Relaxed surfaces of Co5Si3 (P63/mcm)

Miller indices refer to the conventional cell with roughly a = 6.6 Å, c = 4.7 Å. A slab's termination, or an adsorbate's site, needn't be the most stable one. Unless it was free, the lattice is the bulk crystal's, which may come from another functional.

A (0001) slab (30 Co and 18 Si atoms, net moment 29.4 μB), relaxed in r2SCAN:
48
Lattice="6.6056 0 0 -3.3028 5.7206 0 0 0 27.9014" pbc="T T F"
Co 0 3.814 7.17
Si 2.597 0.066 8.024
Si 5.249 2.216 8.024
Si 2.062 3.438 8.024
Co 0.768 1.395 8.434
Co -2.478 4.358 8.434
Co 1.711 5.688 8.434
Co 3.303 1.907 9.172
Co 0 3.814 9.336
Co 1.623 0.003 10.507
Si 3.981 0.018 10.484
Co 5.792 1.404 10.507
Si 1.328 2.264 10.484
Si 4.6 3.438 10.484
Co 2.494 4.314 10.507
Co 3.303 1.907 11.595
Co 0 3.814 11.628
Co 4.894 0.001 12.734
Co 0.857 1.481 12.734
Co 4.157 4.238 12.734
Si 2.573 0.004 12.819
Si 5.316 2.227 12.819
Si 2.019 3.49 12.819
Co 3.303 1.907 13.947
Co 0 3.814 13.954
Si 1.283 2.23 15.082
Si -2.013 3.494 15.082
Si 0.73 5.717 15.082
Co -0.854 1.483 15.168
Co 2.446 4.239 15.168
Co -1.592 5.719 15.168
Co 3.303 1.907 16.273
Co 0 3.814 16.306
Co 0.809 1.407 17.394
Si -1.297 2.282 17.418
Si 1.975 3.456 17.418
Co -2.489 4.316 17.394
Si -0.678 5.703 17.418
Co 1.68 5.718 17.394
Co 3.303 1.907 18.566
Co 0 3.814 18.729
Co 1.592 0.033 19.467
Co 5.781 1.362 19.467
Co 2.535 4.325 19.467
Si 1.241 2.283 19.877
Si -1.947 3.504 19.877
Si 0.705 5.654 19.877
Co 3.303 1.907 20.731

A (0001) slab (30 Co and 18 Si atoms, net moment 32.3 μB), relaxed in r2SCAN with the first 16 atoms held:
48
Lattice="6.6056 0 0 -3.3028 5.7206 0 0 0 26.7446" pbc="T T F"
Co 3.303 1.907 11.637
Co 0 3.814 11.637
Si 2.582 0 12.794
Co 4.923 0 12.794
Co 0.841 1.457 12.794
Si -1.291 2.236 12.794
Si 2.012 3.485 12.794
Co -2.462 4.264 12.794
Co 3.303 1.907 13.951
Co 0 3.814 13.951
Co 1.682 0 15.108
Si 4.024 0 15.108
Co -0.841 1.457 15.108
Si 1.291 2.236 15.108
Si -2.012 3.485 15.108
Co 2.462 4.264 15.108
Co 3.303 1.907 6.943
Co 0 3.814 6.943
Si 2.55 0 8.014
Si -1.275 2.209 8.014
Si 2.028 3.512 8.014
Co 4.883 0 8.371
Co 0.861 1.492 8.371
Co -2.441 4.229 8.371
Co 3.303 1.907 9.299
Co 0 3.814 9.299
Co 1.633 0 10.529
Si 3.993 0 10.481
Co -0.817 1.415 10.529
Si 1.306 2.262 10.481
Si -1.997 3.458 10.481
Co 2.486 4.306 10.529
Co 3.303 1.907 16.297
Co 0 3.814 16.297
Si 2.601 0 17.398
Co 4.904 0 17.366
Co 0.851 1.473 17.366
Si -1.3 2.252 17.398
Si 2.002 3.468 17.398
Co -2.452 4.247 17.366
Co 3.303 1.907 18.717
Co 0 3.814 18.717
Co 1.577 0 19.477
Co -0.788 1.365 19.477
Co 2.515 4.355 19.477
Si 4.004 0 19.668
Si 1.301 2.253 19.668
Si -2.002 3.467 19.668

A (10-12) slab (50 Co and 30 Si atoms, net moment 52.7 μB), relaxed in r2SCAN:
80
Lattice="6.6056 0 0 0 12.3415 0 0 0 24.2759" pbc="T T F"
Si 1.277 0.729 7.105
Si 2.025 6.9 7.105
Co 0 2.526 7.483
Co 3.303 8.696 7.483
Si 5.9 4.747 7.681
Si 4.008 10.918 7.681
Co 3.982 6.003 7.83
Co 5.926 12.174 7.83
Co 3.31 0.68 8.141
Co 1.617 4.873 8.123
Co 6.598 6.851 8.141
Co 1.686 11.044 8.123
Si 2.062 2.684 8.422
Si 1.241 8.854 8.422
Co 4.116 3.632 8.617
Co 5.792 9.803 8.617
Si 5.231 1.655 9.026
Si 4.678 7.826 9.026
Co 0.792 0.902 9.607
Co 6.603 3.494 9.622
Co 2.511 7.073 9.607
Co 3.306 9.664 9.622
Si 0.669 5.737 10.006
Si 2.634 11.908 10.006
Co 4.907 5.781 10.145
Co 5.001 11.952 10.145
Co 3.276 1.765 10.297
Co 0.027 7.936 10.297
Co 2.492 4.463 10.595
Co 0.811 10.634 10.595
Si 4.611 3.63 10.847
Si 5.297 9.8 10.847
Si 1.311 2.531 11.274
Si 1.992 8.702 11.274
Co 5.78 1.741 11.599
Co 4.128 7.911 11.599
Co 0.002 4.396 11.787
Co 3.301 10.567 11.787
Co 1.631 0.434 12.138
Si 3.97 0.434 12.138
Co 1.672 6.604 12.138
Si 5.938 6.604 12.138
Co 3.301 2.642 12.489
Co 0.002 8.812 12.489
Co 4.128 5.298 12.677
Co 5.78 11.468 12.677
Si 1.992 4.507 13.002
Si 1.311 10.678 13.002
Si 5.297 3.409 13.429
Si 4.611 9.579 13.429
Co 0.811 2.575 13.681
Co 2.492 8.745 13.681
Co 0.027 5.273 13.979
Co 3.276 11.444 13.979
Co 5.001 1.257 14.131
Co 4.907 7.428 14.131
Si 2.634 1.301 14.27
Si 0.669 7.472 14.27
Co 3.306 3.544 14.654
Co 2.511 6.136 14.669
Co 6.603 9.715 14.654
Co 0.792 12.307 14.669
Si 4.678 5.383 15.25
Si 5.231 11.554 15.25
Co 5.792 3.406 15.659
Co 4.116 9.576 15.659
Si 1.241 4.355 15.854
Si 2.062 10.525 15.854
Co 3.31 0.188 16.135
Co 6.598 6.358 16.135
Co 1.686 2.165 16.153
Co 1.617 8.336 16.153
Co 5.926 1.035 16.446
Co 3.982 7.206 16.446
Si 4.008 2.291 16.595
Si 5.9 8.461 16.595
Co 3.303 4.512 16.793
Co 0 10.683 16.793
Si 1.277 0.138 17.171
Si 2.025 6.309 17.171

A (11-22) slab (60 Co and 36 Si atoms, net moment 61.8 μB), relaxed in r2SCAN:
96
Lattice="8.065 0 0 0 11.4412 0 0 0 24.5623" pbc="T T F"
Si 0.2 0 7.058
Si 7.76 3.56 7.3
Si 7.76 7.881 7.3
Co 4.147 1.411 7.403
Co 4.147 10.03 7.403
Co 1.237 1.96 7.502
Co 5.339 3.754 7.506
Co 5.339 7.687 7.506
Co 1.237 9.481 7.502
Si 3.06 3.442 7.552
Si 3.06 7.999 7.552
Co 7.473 5.721 7.823
Si 2.476 0 7.883
Co 3.29 5.721 8.032
Co 6.82 1.439 8.135
Co 6.82 10.002 8.135
Si 5.467 5.721 8.692
Co 1.44 4.254 9.016
Co 1.44 7.188 9.016
Si 5.023 2.295 9.254
Si 5.023 9.146 9.254
Co 4.83 0 9.44
Co 2.668 1.886 9.427
Co 6.707 3.824 9.448
Co 6.707 7.617 9.448
Co 2.668 9.555 9.427
Co 0.691 0 9.593
Si 0.398 2.271 9.593
Si 0.398 9.17 9.593
Co 4.088 4.361 10.01
Si 8.028 5.721 9.985
Co 4.088 7.08 10.01
Si 2.801 0 10.772
Co 6.762 1.443 10.886
Co 6.762 9.998 10.886
Si 2.3 3.47 11.12
Si 2.3 7.971 11.12
Co 4.025 1.912 11.312
Co 8.063 3.825 11.337
Co 8.063 7.616 11.337
Co 4.025 9.529 11.312
Co 2.022 5.721 11.392
Co 6.03 5.721 11.381
Si 5.765 3.466 11.545
Si 5.765 7.975 11.545
Co 1.33 1.417 11.808
Co 1.33 10.024 11.808
Si 5.284 0 11.86
Si 0.076 5.721 12.702
Co 4.03 4.303 12.754
Co 4.03 7.138 12.754
Si 7.659 2.255 13.017
Si 7.659 9.186 13.017
Co 3.338 0 13.17
Co 7.395 0 13.181
Co 5.362 1.895 13.225
Co 5.362 9.546 13.225
Co 1.335 3.808 13.25
Co 1.335 7.633 13.25
Si 3.06 2.25 13.442
Si 3.06 9.191 13.442
Co 6.662 4.278 13.676
Co 6.662 7.163 13.676
Si 2.559 5.721 13.79
Si 5.397 0 14.577
Co 1.272 1.359 14.553
Co 1.272 10.082 14.553
Si 4.962 3.45 14.969
Co 4.669 5.721 14.969
Si 4.962 7.992 14.969
Co 6.718 1.896 15.114
Co 2.692 3.834 15.136
Co 0.53 5.721 15.122
Co 2.692 7.607 15.136
Co 6.718 9.545 15.114
Si 0.337 3.426 15.308
Si 0.337 8.015 15.308
Co 3.92 1.467 15.546
Co 3.92 9.974 15.546
Si 7.958 0 15.87
Co 6.605 4.282 16.427
Co 6.605 7.16 16.427
Co 2.07 0 16.53
Co 5.952 0 16.739
Si 2.883 5.721 16.679
Si 2.3 2.279 17.011
Si 2.3 9.163 17.011
Co 0.021 1.967 17.057
Co 4.123 3.761 17.061
Co 4.123 7.68 17.061
Co 0.021 9.475 17.057
Co 1.212 4.309 17.159
Co 1.212 7.132 17.159
Si 5.665 2.16 17.262
Si 5.665 9.281 17.262
Si 5.16 5.721 17.504

A (10-11) slab (30 Co and 18 Si atoms, net moment 33.1 μB), relaxed in r2SCAN:
48
Lattice="6.6056 0 0 3.3028 7.3577 0 0 0 24.8464" pbc="T T F"
Si 2.037 1.894 7.59
Si 7.268 5.057 7.746
Co 9.283 6.196 7.75
Co 6.623 7.269 7.666
Si 5.306 1.056 8.078
Co 6.715 2.843 8.149
Co 4.953 5.336 8.182
Co 2.452 4.072 8.943
Co 0.816 0.411 8.993
Si 4.641 3.339 9.106
Co 3.35 1.445 9.414
Si 5.945 6.63 9.771
Co 8.312 6.747 9.869
Co 6.598 4.375 10.013
Si 1.294 2.456 10.077
Co 4.1 5.565 10.648
Co 5.777 1.838 10.653
Si 8.581 4.868 11.127
Co 3.334 2.94 11.178
Co 1.661 0.737 11.559
Si 3.998 0.739 11.574
Si 5.31 3.933 11.872
Co 6.606 5.87 11.853
Co 7.424 3.281 12.403
Co 9.09 6.986 12.443
Co 3.302 4.398 12.994
Si 4.599 6.334 12.974
Si 2.608 2.171 13.273
Co 4.944 2.173 13.287
Si 7.933 5.399 13.719
Co 6.575 7.328 13.668
Co 0.828 1.072 14.194
Co 5.809 4.703 14.199
Si 5.311 0.454 14.769
Co 3.311 5.893 14.834
Co 1.596 3.52 14.978
Si 3.963 3.637 15.076
Co 3.255 1.465 15.432
Si 5.268 6.929 15.741
Co 5.789 2.499 15.853
Co 7.456 6.196 15.903
Co 6.496 0.067 16.697
Co 4.955 4.932 16.664
Si 1.299 1.854 16.769
Co 7.231 4.071 17.097
Si 2.641 5.21 17.1
Co 3.286 2.998 17.18
Si 4.568 1.016 17.257
